Relaxed structures from a DFT study of H2O adsorbed on Al-terminated RuAl(100) precovered with 20.5 O per nm²

They can include metastable forms and reference structures, such as a clean host or a free molecule. Learned potentials proposed many of the starting structures, and made any amorphous part.

A slab (Al48H2O23Ru36), relaxed in rev-vdW-DF2 with the first 48 atoms held:
109
Lattice="10.7907 0 0 -4.1503 9.9606 0 0 0 25" pbc="T T F"
Al 0 0 6
Al 4.15 0.83 6
Al 8.3 1.66 6
Al 1.66 2.49 6
Al 5.81 3.32 6
Al -0.83 4.15 6
Al 3.32 4.98 6
Al 7.471 5.81 6
Al 0.83 6.64 6
Al 4.98 7.471 6
Al -1.66 8.3 6
Al 2.49 9.131 6
Ru 2.075 0.415 7.496
Ru 6.225 1.245 7.496
Ru -0.415 2.075 7.496
Ru 3.735 2.905 7.496
Ru 7.886 3.735 7.496
Ru 1.245 4.565 7.496
Ru 5.395 5.395 7.496
Ru -1.245 6.225 7.496
Ru 2.905 7.056 7.496
Ru 7.055 7.886 7.496
Ru 0.415 8.716 7.496
Ru 4.565 9.546 7.496
Al 0 0 8.993
Al 4.15 0.83 8.993
Al 8.3 1.66 8.993
Al 1.66 2.49 8.993
Al 5.81 3.32 8.993
Al -0.83 4.15 8.993
Al 3.32 4.98 8.993
Al 7.471 5.81 8.993
Al 0.83 6.64 8.993
Al 4.98 7.471 8.993
Al -1.66 8.3 8.993
Al 2.49 9.131 8.993
Ru 2.075 0.415 10.489
Ru 6.225 1.245 10.489
Ru -0.415 2.075 10.489
Ru 3.735 2.905 10.489
Ru 7.886 3.735 10.489
Ru 1.245 4.565 10.489
Ru 5.395 5.395 10.489
Ru -1.245 6.225 10.489
Ru 2.905 7.056 10.489
Ru 7.055 7.886 10.489
Ru 0.415 8.716 10.489
Ru 4.565 9.546 10.489
Al 10.78 0.017 11.943
Al 4.154 0.86 11.914
Al 8.325 1.627 11.922
Al 1.645 2.511 11.939
Al 5.802 3.333 11.909
Al 3.348 5.005 11.918
Al 7.501 5.796 11.937
Al 5.005 7.449 11.915
Al 2.449 9.144 11.898
Al -0.82 4.125 11.989
Al 0.78 6.66 11.98
Al -1.636 8.285 11.955
Ru 2.12 0.484 13.416
Ru 6.194 1.256 13.412
Ru 3.773 2.995 13.438
Ru 7.83 3.589 13.41
Ru 1.296 4.564 13.364
Ru 2.904 7.06 13.383
Ru 7.093 7.926 13.422
Ru 0.389 8.774 13.38
Ru 4.457 9.443 13.368
Ru -0.402 2.067 13.52
Ru 5.468 5.451 13.454
Ru -1.251 6.206 13.539
O 5.217 0.125 14.925
O 9.247 0.727 14.852
O 2.895 1.837 14.877
O 7.006 2.401 14.931
O 4.697 4.241 14.942
O 8.7 4.684 14.865
O 2.194 5.768 14.91
O 3.633 8.254 14.902
O -2.789 9.189 14.871
O 6.326 6.757 14.966
Al 0.454 6.15 15.531
Al 0.033 0.201 15.681
Al 1.665 3.159 15.656
O -1.466 6.811 15.678
Al -1.013 8.538 15.672
O 0.349 1.976 15.752
Al 2.14 8.887 15.845
Al -1.045 3.442 15.868
Al 7.7 5.954 15.992
Al 5.018 7.686 16.003
Al 4.082 1.147 16.135
Al 5.964 3.436 16.077
Al 3.499 5.132 16.09
Al 7.952 1.299 16.152
O 0.298 4.513 16.205
O 0.801 7.773 16.163
O 6.024 8.932 16.718
O 2.81 3.733 16.79
O 6.812 4.72 16.781
O -1.04 9.847 16.782
O 3.088 9.879 16.849
O 5.224 2.144 16.891
O 8.772 2.558 16.949
O 4.183 6.482 16.869
H 7.011 7.955 17.416
O 7.543 7.081 17.572
H 7.056 6.55 18.234

A slab (Al48H2O23Ru36), relaxed in rev-vdW-DF2 with the first 48 atoms held:
109
Lattice="10.7907 0 0 -4.1503 9.9606 0 0 0 25" pbc="T T F"
Al 0 0 6
Al 4.15 0.83 6
Al 8.3 1.66 6
Al 1.66 2.49 6
Al 5.81 3.32 6
Al -0.83 4.15 6
Al 3.32 4.98 6
Al 7.471 5.81 6
Al 0.83 6.64 6
Al 4.98 7.471 6
Al -1.66 8.3 6
Al 2.49 9.131 6
Ru 2.075 0.415 7.496
Ru 6.225 1.245 7.496
Ru -0.415 2.075 7.496
Ru 3.735 2.905 7.496
Ru 7.886 3.735 7.496
Ru 1.245 4.565 7.496
Ru 5.395 5.395 7.496
Ru -1.245 6.225 7.496
Ru 2.905 7.056 7.496
Ru 7.055 7.886 7.496
Ru 0.415 8.716 7.496
Ru 4.565 9.546 7.496
Al 0 0 8.993
Al 4.15 0.83 8.993
Al 8.3 1.66 8.993
Al 1.66 2.49 8.993
Al 5.81 3.32 8.993
Al -0.83 4.15 8.993
Al 3.32 4.98 8.993
Al 7.471 5.81 8.993
Al 0.83 6.64 8.993
Al 4.98 7.471 8.993
Al -1.66 8.3 8.993
Al 2.49 9.131 8.993
Ru 2.075 0.415 10.489
Ru 6.225 1.245 10.489
Ru -0.415 2.075 10.489
Ru 3.735 2.905 10.489
Ru 7.886 3.735 10.489
Ru 1.245 4.565 10.489
Ru 5.395 5.395 10.489
Ru -1.245 6.225 10.489
Ru 2.905 7.056 10.489
Ru 7.055 7.886 10.489
Ru 0.415 8.716 10.489
Ru 4.565 9.546 10.489
Al 4.146 0.844 11.918
Al 8.327 1.627 11.931
Al 1.646 2.504 11.94
Al 5.802 3.34 11.905
Al 3.337 5.01 11.922
Al 7.465 5.79 11.911
Al 4.995 7.46 11.92
Al 2.436 9.127 11.911
Al 10.769 0.015 11.956
Al -0.809 4.081 11.96
Al 0.815 6.66 11.954
Al -1.602 8.29 11.982
Ru 2.112 0.479 13.425
Ru 6.199 1.293 13.408
Ru 3.763 2.99 13.433
Ru 7.856 3.64 13.394
Ru 1.284 4.563 13.368
Ru 5.448 5.449 13.436
Ru -1.257 6.108 13.351
Ru 2.908 7.061 13.412
Ru 7.109 7.923 13.421
Ru 4.424 9.432 13.403
Ru -0.408 2.065 13.528
Ru 0.42 8.739 13.503
O 5.264 0.193 14.877
O 9.191 0.773 14.851
O 2.876 1.823 14.88
O 6.968 2.487 14.904
O 4.671 4.261 14.929
O 8.757 4.722 14.887
O 2.111 5.812 14.937
O 6.313 6.745 14.942
O -2.799 9.212 14.927
O 3.585 8.244 14.98
Al 0.255 6.107 15.429
O 0.51 7.903 15.508
Al 1.632 3.131 15.648
Al -0.052 0.191 15.697
O 0.304 1.966 15.804
Al -1.052 3.443 15.913
Al 7.703 5.875 15.852
Al -1.292 8.516 15.872
Al 3.434 5.102 16.024
Al 5.045 7.642 16.005
Al 2.076 8.838 15.985
Al 4.112 1.165 16.108
Al 7.887 1.365 16.112
Al 5.952 3.514 16.104
O 0.279 4.52 16.229
O -1.673 6.851 16.251
O 5.961 8.915 16.699
O 7.109 0.062 16.848
O 2.773 3.724 16.775
O 6.729 4.861 16.801
O 5.194 2.217 16.88
O 8.673 2.626 16.947
O 4.146 6.431 16.872
O -0.912 9.854 16.859
H 2.994 7.097 17.44
O 2.086 7.645 17.523
H 2.15 8.189 18.331

A slab (Al48H2O23Ru36), relaxed in rev-vdW-DF2 with the first 48 atoms held:
109
Lattice="10.7907 0 0 -4.1503 9.9606 0 0 0 25" pbc="T T F"
Al 0 0 6
Al 4.15 0.83 6
Al 8.3 1.66 6
Al 1.66 2.49 6
Al 5.81 3.32 6
Al -0.83 4.15 6
Al 3.32 4.98 6
Al 7.471 5.81 6
Al 0.83 6.64 6
Al 4.98 7.471 6
Al -1.66 8.3 6
Al 2.49 9.131 6
Ru 2.075 0.415 7.496
Ru 6.225 1.245 7.496
Ru -0.415 2.075 7.496
Ru 3.735 2.905 7.496
Ru 7.886 3.735 7.496
Ru 1.245 4.565 7.496
Ru 5.395 5.395 7.496
Ru -1.245 6.225 7.496
Ru 2.905 7.056 7.496
Ru 7.055 7.886 7.496
Ru 0.415 8.716 7.496
Ru 4.565 9.546 7.496
Al 0 0 8.993
Al 4.15 0.83 8.993
Al 8.3 1.66 8.993
Al 1.66 2.49 8.993
Al 5.81 3.32 8.993
Al -0.83 4.15 8.993
Al 3.32 4.98 8.993
Al 7.471 5.81 8.993
Al 0.83 6.64 8.993
Al 4.98 7.471 8.993
Al -1.66 8.3 8.993
Al 2.49 9.131 8.993
Ru 2.075 0.415 10.489
Ru 6.225 1.245 10.489
Ru -0.415 2.075 10.489
Ru 3.735 2.905 10.489
Ru 7.886 3.735 10.489
Ru 1.245 4.565 10.489
Ru 5.395 5.395 10.489
Ru -1.245 6.225 10.489
Ru 2.905 7.056 10.489
Ru 7.055 7.886 10.489
Ru 0.415 8.716 10.489
Ru 4.565 9.546 10.489
Al 4.147 0.844 11.918
Al 8.329 1.626 11.932
Al 1.647 2.504 11.939
Al 5.802 3.341 11.905
Al 3.337 5.01 11.924
Al 7.465 5.79 11.911
Al 4.995 7.46 11.92
Al 2.436 9.127 11.911
Al 10.769 0.015 11.956
Al -0.809 4.083 11.959
Al 0.816 6.659 11.955
Al -1.602 8.291 11.982
Ru 2.112 0.479 13.425
Ru 6.2 1.293 13.406
Ru 3.763 2.99 13.434
Ru 7.857 3.639 13.393
Ru 1.282 4.558 13.371
Ru 5.449 5.449 13.437
Ru -1.257 6.109 13.353
Ru 2.91 7.062 13.412
Ru 7.108 7.924 13.421
Ru 4.425 9.431 13.402
Ru -0.404 2.07 13.527
Ru 0.42 8.738 13.502
O 9.194 0.773 14.85
O 5.266 0.193 14.876
O 2.878 1.823 14.882
O 6.969 2.486 14.903
O 4.674 4.26 14.929
O 8.758 4.723 14.885
O 2.113 5.811 14.937
O 6.315 6.745 14.943
O -2.799 9.212 14.927
O 3.587 8.244 14.982
Al 0.26 6.107 15.429
O 0.511 7.904 15.506
Al -0.05 0.191 15.698
Al 1.634 3.129 15.654
O 0.308 1.963 15.808
Al -1.05 3.442 15.908
Al 7.704 5.874 15.852
Al -1.292 8.516 15.87
Al 3.437 5.101 16.024
Al 5.048 7.641 16.005
Al 2.078 8.837 15.986
Al 4.115 1.163 16.107
Al 7.889 1.365 16.111
Al 5.954 3.513 16.105
O 0.282 4.519 16.226
O -1.671 6.851 16.25
O 5.964 8.914 16.701
O 7.111 0.062 16.848
O 2.776 3.725 16.778
O 6.731 4.861 16.802
O 5.196 2.216 16.88
O 8.674 2.627 16.944
O 4.15 6.429 16.872
O -0.91 9.853 16.858
H 3 7.093 17.439
O 2.086 7.633 17.517
H 2.127 8.161 18.337

A slab (Al48O22Ru36), relaxed in rev-vdW-DF2 with the first 48 atoms held:
106
Lattice="10.7907 0 0 -4.1503 9.9606 0 0 0 25" pbc="T T F"
Al 0 0 6
Al 4.15 0.83 6
Al 8.3 1.66 6
Al 1.66 2.49 6
Al 5.81 3.32 6
Al -0.83 4.15 6
Al 3.32 4.98 6
Al 7.471 5.81 6
Al 0.83 6.64 6
Al 4.98 7.471 6
Al -1.66 8.3 6
Al 2.49 9.131 6
Ru 2.075 0.415 7.496
Ru 6.225 1.245 7.496
Ru -0.415 2.075 7.496
Ru 3.735 2.905 7.496
Ru 7.886 3.735 7.496
Ru 1.245 4.565 7.496
Ru 5.395 5.395 7.496
Ru -1.245 6.225 7.496
Ru 2.905 7.056 7.496
Ru 7.055 7.886 7.496
Ru 0.415 8.716 7.496
Ru 4.565 9.546 7.496
Al 0 0 8.993
Al 4.15 0.83 8.993
Al 8.3 1.66 8.993
Al 1.66 2.49 8.993
Al 5.81 3.32 8.993
Al -0.83 4.15 8.993
Al 3.32 4.98 8.993
Al 7.471 5.81 8.993
Al 0.83 6.64 8.993
Al 4.98 7.471 8.993
Al -1.66 8.3 8.993
Al 2.49 9.131 8.993
Ru 2.075 0.415 10.489
Ru 6.225 1.245 10.489
Ru -0.415 2.075 10.489
Ru 3.735 2.905 10.489
Ru 7.886 3.735 10.489
Ru 1.245 4.565 10.489
Ru 5.395 5.395 10.489
Ru -1.245 6.225 10.489
Ru 2.905 7.056 10.489
Ru 7.055 7.886 10.489
Ru 0.415 8.716 10.489
Ru 4.565 9.546 10.489
Al 10.777 0.019 11.947
Al 4.152 0.827 11.933
Al 8.333 1.63 11.91
Al 1.643 2.507 11.943
Al 5.796 3.352 11.901
Al 3.346 5.003 11.916
Al 7.486 5.789 11.936
Al 0.826 6.645 11.929
Al 5.001 7.456 11.913
Al -1.643 8.304 11.944
Al 2.429 9.132 11.921
Al -0.813 4.11 11.983
Ru 2.113 0.478 13.425
Ru 6.217 1.314 13.377
Ru 3.767 2.991 13.434
Ru 7.846 3.605 13.384
Ru 1.296 4.573 13.363
Ru -1.2 6.225 13.419
Ru 2.907 7.048 13.395
Ru 7.095 7.927 13.424
Ru 4.447 9.45 13.379
Ru -0.42 2.053 13.527
Ru 5.454 5.46 13.452
Ru 0.336 8.638 13.495
O 5.212 0.194 14.833
O 9.203 0.761 14.85
O 2.874 1.837 14.869
O 6.989 2.462 14.924
O 4.666 4.265 14.938
O 8.775 4.671 14.861
O 2.136 5.776 14.921
O 3.657 8.241 14.902
O -2.824 9.217 14.901
O 6.298 6.774 14.955
Al 0.336 6.13 15.493
Al 1.639 3.155 15.645
Al -0.033 0.204 15.722
Al 2.128 8.921 15.724
O 0.301 1.992 15.763
Al 7.704 5.862 15.776
O 0.683 7.859 15.845
Al -1.225 8.532 15.802
Al -1.054 3.445 15.956
Al 4.093 1.173 16.116
Al 5.955 3.507 16.091
Al 3.442 5.133 16.089
O -1.623 6.835 16.071
Al 5.024 7.669 16.098
Al 7.877 1.328 16.159
O 0.288 4.522 16.251
O 5.982 8.942 16.729
O 2.802 3.701 16.773
O 6.773 4.844 16.767
O -1.009 9.891 16.811
O 2.998 9.891 16.808
O 5.251 2.169 16.863
O 4.092 6.483 16.879
O 8.701 2.573 16.98
